Relaxed surfaces of Zr3TiO (Pm-3m)

Miller indices refer to the conventional cell with roughly a = 4.5 Å. A slab's termination, or an adsorbate's site, needn't be the most stable one. Unless it was free, the lattice is the bulk crystal's, which may come from another functional.

A (311) slab (8 O, 8 Ti and 24 Zr atoms), relaxed in r2SCAN with the first 15 atoms held:
40
Lattice="6.3306 0 0 3.1653 10.4982 0 0 0 26.4724" pbc="T T F"
Zr 1.583 4.295 11.549
Zr 4.748 4.295 11.549
Zr 3.165 9.544 11.549
Ti 6.331 9.544 11.549
O 3.165 2.863 12.224
Zr 1.583 1.432 12.899
Zr 4.748 1.432 12.899
Ti 3.165 6.681 12.899
Zr 6.331 6.681 12.899
O 0 0 13.574
Zr 3.165 3.818 14.248
Ti 6.331 3.818 14.248
Zr 4.748 9.067 14.248
Zr 7.913 9.067 14.248
O 6.331 7.635 14.923
Zr 3.165 7.458 7.694
Ti 6.331 7.591 7.77
Zr 4.797 9.876 8.788
Zr 7.864 9.876 8.788
Zr 6.331 4.813 8.909
Ti 3.165 4.881 9.028
O 3.165 8.569 9.57
Zr 3.165 1.861 10.205
Ti 6.331 1.925 10.273
Zr 4.748 7.145 10.277
Zr 7.914 7.145 10.277
O 6.331 5.714 10.925
Ti 3.165 1 15.534
Zr 6.331 1.016 15.501
Zr 4.737 6.141 15.557
Zr 7.924 6.141 15.557
O 3.165 4.777 16.394
Zr 1.578 3.263 16.793
Zr 4.752 3.263 16.793
Ti 3.165 8.725 16.776
Zr 6.331 8.398 17.052
O 6.331 1.95 17.679
Zr 1.593 0.354 17.949
Zr 4.738 0.354 17.949
O 6.331 9.716 18.704

A (311) slab (16 O, 16 Ti and 48 Zr atoms), relaxed in r2SCAN:
80
Lattice="10.965 0 0 -3.655 12.1223 0 0 0 25.7976" pbc="T T F"
O 5.262 11.503 7.815
Ti 2.022 0.609 8.439
Zr 0.838 3.585 8.356
Zr -0.962 9.604 8.361
Ti 0.167 6.667 8.5
Zr 7.516 0.626 8.658
Zr 6.676 3.687 8.745
Zr 5.76 6.664 8.748
Zr 4.776 9.692 8.657
O 5.579 1.717 8.841
O 3.763 7.715 8.849
Zr 8.642 5.91 9.298
Zr 6.732 11.945 9.311
Zr 3.684 2.748 9.398
Zr 2.735 5.821 9.419
Zr 1.837 8.754 9.467
Zr 0.892 11.91 9.453
Ti 9.26 2.815 9.592
Ti 7.439 8.83 9.587
O 1.897 3.878 10.219
O 0.077 9.945 10.222
Zr 1.015 1.947 10.94
Zr -1.748 11.037 10.947
Ti 5.419 4.936 11.005
Zr 0.095 4.973 11.003
Zr -0.841 8.036 11.003
Ti 3.592 11.003 10.993
Zr 6.148 1.877 11.069
Zr 4.332 7.897 11.071
O 0.005 0.001 11.494
O -1.823 6.062 11.521
Zr 9.07 1.088 11.962
Zr 8.159 4.11 11.958
Zr 7.238 7.14 11.958
Zr 6.324 10.167 11.961
Ti 3.634 1.091 12.179
Zr 2.891 4.166 12.178
Ti 1.799 7.162 12.185
Zr 1.034 10.243 12.208
O 7.309 2.207 12.898
O 5.483 8.262 12.899
Zr 0.794 0.226 13.589
Ti 0.028 3.307 13.612
Zr -1.063 6.303 13.62
Ti -1.807 9.378 13.619
Zr 6.469 0.302 13.836
Zr 5.555 3.329 13.839
Zr 4.634 6.359 13.839
Zr 3.723 9.381 13.835
O 3.651 4.407 14.277
O 1.823 10.468 14.303
Zr 8.46 2.572 14.727
Zr 6.645 8.592 14.729
Zr 2.668 2.434 14.795
Zr 1.732 5.496 14.794
Ti 7.374 5.533 14.792
Ti 5.545 11.588 14.804
Zr 0.812 8.522 14.858
Zr -0.08 11.555 14.85
O 1.751 0.525 15.576
O -0.07 6.591 15.579
Ti 5.354 1.64 16.211
Ti 3.532 7.655 16.206
Zr -0.01 1.715 16.33
Zr -2.719 10.681 16.344
Zr -0.908 4.649 16.379
Zr -1.857 7.722 16.399
Zr 4.15 4.559 16.5
Zr 2.406 10.646 16.487
O 9.03 2.754 16.949
Zr 7.032 3.805 17.049
O 7.214 8.752 16.957
Zr 8.016 0.777 17.14
Zr 6.116 6.782 17.053
Zr 5.277 9.843 17.139
Ti 1.661 3.803 17.297
Zr 2.79 0.865 17.436
Zr 0.99 6.884 17.441
Ti -0.194 9.86 17.358
O 3.876 11.088 17.982

A (311) slab (8 O, 8 Ti and 24 Zr atoms), relaxed in r2SCAN with the first 14 atoms held:
40
Lattice="6.3306 0 0 3.1653 10.4982 0 0 0 25.7976" pbc="T T F"
Zr 1.583 4.295 11.549
Zr 4.748 4.295 11.549
Zr 3.165 9.544 11.549
Ti 6.331 9.544 11.549
O 3.165 2.863 12.224
Zr 1.583 1.432 12.899
Zr 4.748 1.432 12.899
Ti 3.165 6.681 12.899
Zr 6.331 6.681 12.899
O 0 0 13.574
Zr 3.165 3.818 14.248
Ti 6.331 3.818 14.248
Zr 4.748 9.067 14.248
Zr 7.913 9.067 14.248
Zr 3.165 7.45 7.652
Ti 6.331 7.437 7.789
O 3.165 0.696 8.467
Zr 4.734 9.905 8.698
Zr 7.928 9.905 8.698
Zr 6.331 4.813 8.929
Ti 3.165 4.934 9.026
O 3.165 8.576 9.547
Zr 3.165 1.944 10.128
Ti 6.331 1.909 10.321
Zr 4.747 7.164 10.267
Zr 7.914 7.164 10.267
O 6.331 5.722 10.936
O 6.331 7.652 14.976
Ti 3.165 0.989 15.539
Zr 6.331 0.988 15.522
Zr 4.734 6.144 15.558
Zr 7.927 6.144 15.558
O 3.165 4.776 16.396
Zr 1.583 3.264 16.791
Zr 4.748 3.264 16.791
Ti 3.165 8.755 16.857
Zr 6.331 8.389 17.076
O 6.331 2 17.693
Zr 1.62 0.383 17.925
Zr 4.711 0.383 17.925

A (211) slab (6 O, 6 Ti and 18 Zr atoms), relaxed in r2SCAN with the first 13 atoms held:
30
Lattice="6.3306 0 0 0 7.7534 0 0 0 25.965" pbc="T T F"
Zr 0 0 11.155
Ti 3.165 0 11.155
O 3.165 3.877 11.155
Zr 1.583 2.584 12.069
Zr 4.748 2.584 12.069
O 0 1.292 12.982
Ti 0 5.169 12.982
Zr 3.165 5.169 12.982
Zr 1.583 0 13.896
Zr 4.748 0 13.896
Zr 0 2.584 14.81
Ti 3.165 2.584 14.81
O 3.165 6.461 14.81
Zr 0 5.024 7.697
Ti 3.165 5.202 7.735
Zr 1.635 7.607 8.374
Zr 4.696 7.607 8.374
Zr 3.165 2.571 9.333
Ti 0 2.634 9.421
O 0 6.451 9.358
Zr 1.583 5.161 10.292
Zr 4.748 5.161 10.292
Zr 1.577 5.087 15.705
Zr 4.753 5.087 15.705
Ti 0 0.07 16.457
O 0 3.856 16.727
Zr 3.165 7.573 16.777
Zr 1.594 2.366 17.306
Zr 4.737 2.366 17.306
O 3.165 1.363 18.228

A (111) slab (12 O, 12 Ti and 36 Zr atoms), relaxed in r2SCAN:
60
Lattice="6.3306 0 0 0 10.965 0 0 0 30.5068" pbc="T T F"
O 0 0.027 7.785
Zr 1.589 0.983 8.707
Zr 4.742 0.983 8.707
Zr 3.165 3.708 8.849
Zr 1.618 6.481 8.816
Zr 4.713 6.481 8.816
Zr 0 9.182 8.839
Ti 0 3.699 8.993
Ti 3.165 9.065 9.036
O 3.165 1.818 10.053
O 0 7.317 10.094
Zr 0 5.467 11.342
Ti 3.165 5.492 11.263
Zr 3.165 10.938 11.315
Ti 0 10.96 11.349
Zr 1.589 2.727 11.374
Zr 4.741 2.727 11.374
Zr 1.576 8.197 11.42
Zr 4.755 8.197 11.42
O 0 3.654 12.673
O 3.165 9.144 12.693
Zr 1.584 4.58 13.944
Zr 4.746 4.58 13.944
Zr 1.582 10.079 13.945
Zr 4.748 10.079 13.945
Zr 0 1.848 13.982
Ti 3.165 1.831 13.957
Ti 0 7.311 13.974
Zr 3.165 7.326 13.988
O 3.165 5.48 15.249
O 0 0.003 15.257
Zr 3.165 3.635 16.525
Zr 0 9.121 16.519
Ti 3.165 9.136 16.532
Zr 1.581 0.902 16.563
Zr 4.75 0.902 16.563
Ti 0 3.652 16.55
Zr 1.583 6.369 16.562
Zr 4.748 6.369 16.562
O 3.165 1.828 17.833
O 0 7.303 17.814
Zr 1.576 2.756 19.132
Zr 4.754 2.756 19.132
Zr 1.59 8.251 19.087
Zr 4.741 8.251 19.087
Zr 3.165 0.016 19.165
Zr 0 5.509 19.192
Ti 3.165 5.488 19.158
Ti 0 10.956 19.244
O 3.165 9.13 20.413
O 0 3.665 20.454
Ti 3.165 1.784 21.514
Ti 0 7.383 21.471
Zr 0 1.775 21.658
Zr 3.165 7.265 21.668
Zr 1.548 9.967 21.691
Zr 4.783 9.967 21.691
Zr 1.576 4.5 21.8
Zr 4.754 4.5 21.8
O 3.165 5.456 22.722

A (310) slab (8 O, 8 Ti and 24 Zr atoms), relaxed in r2SCAN with the first 15 atoms held:
40
Lattice="4.4764 0 0 0 14.1557 0 0 0 27.0324" pbc="T T F"
Ti 0 1.416 11.747
Zr 0 8.493 11.747
O 2.238 8.493 11.747
Zr 2.238 6.37 12.455
Zr 2.238 13.448 12.455
Zr 0 4.247 13.162
O 2.238 4.247 13.162
Ti 0 11.325 13.162
Zr 2.238 2.123 13.87
Zr 2.238 9.201 13.87
Zr 0 0 14.578
O 2.238 0 14.578
Ti 0 7.078 14.578
Zr 2.238 4.955 15.286
Zr 2.238 12.032 15.286
Ti 0 13.957 7.783
Zr 2.238 11.956 8.336
Zr 0 2.712 8.898
O 2.238 2.755 8.98
Ti 0 9.971 9.125
Zr 2.238 0.679 9.551
Zr 2.238 7.764 9.666
Zr 0 12.704 10.361
O 2.238 12.728 10.403
Ti 0 5.705 10.51
Zr 2.238 3.598 10.946
Zr 2.238 10.588 11.054
Ti 0 2.866 16.011
Zr 0 9.945 15.951
O 2.238 9.884 16.071
Zr 2.238 7.72 16.574
Zr 2.238 0.682 16.688
Zr 0 5.633 17.267
O 2.238 5.716 17.551
Ti 0 12.752 17.558
Zr 2.238 3.522 17.936
Zr 2.238 10.802 18.07
Zr 0 1.453 18.618
O 2.238 1.553 18.928
Zr 2.238 13.562 19.402
